Relaxed point defects in Bi2In3S7 (Cmc21)

Each is one defect in a periodic cell, named by the atoms that it adds and removes. Nearby atoms may have rearranged, and its site needn't be the most stable one. Unless it was free, the lattice is the bulk crystal's, which may come from another functional.

One In vacancy (Bi8In11S28), relaxed in r2SCAN+rVV10:
47
Lattice="0 -6.8025 7.1601 0 -6.8025 -7.1601 12.0799 10.2038 0" pbc="T T T"
S 7.005 -0.646 -6.702
S 12.075 2.684 -5.001
S 2.199 -4.255 -4.478
S 10.035 -0.836 -4.494
In 4.64 -5.036 -4.076
In 7.434 -1.708 -4.036
Bi 2.633 -1.771 -3.669
Bi 9.655 1.85 -3.655
S 5.137 -2.664 -3.063
S 7.093 0.718 -3.11
S 3.73 -6.472 -2.052
S 8.282 -3.061 -1.974
S 3.842 0.347 -1.998
S 8.254 3.717 -2.031
S 12.057 4.194 -1.121
S 2.041 -9.326 -0.898
S 2.082 -2.56 -0.941
S 10.008 0.852 -0.874
In 4.761 -8.445 -0.545
In 7.247 -5.033 -0.507
In 4.76 -1.649 -0.532
In 7.337 1.728 -0.535
In 12.076 8.757 -0.178
Bi 2.454 -5.135 -0.05
Bi 9.579 5.08 -0.071
In 12.062 2 -0.041
Bi 9.508 -1.687 0.131
Bi 2.568 1.748 0.065
S 5.029 -4.043 0.472
S 6.987 -0.671 0.492
S 5.093 2.738 0.473
S 3.811 -7.115 1.513
S 3.818 -0.335 1.549
S 8.264 3.088 1.526
S 8.217 -3.75 1.573
S 12.052 2.389 2.457
S 2.049 -4.274 2.697
S 9.781 -0.919 2.764
In 4.761 -5.134 3.115
In 7.297 -1.667 3.108
In 12.069 4.736 3.429
Bi 2.395 -1.581 3.477
Bi 9.405 1.589 3.519
S 5.017 -2.675 4.043
S 6.872 0.743 4.107
S 12.076 4.262 5.887
S 9.973 0.854 6.239
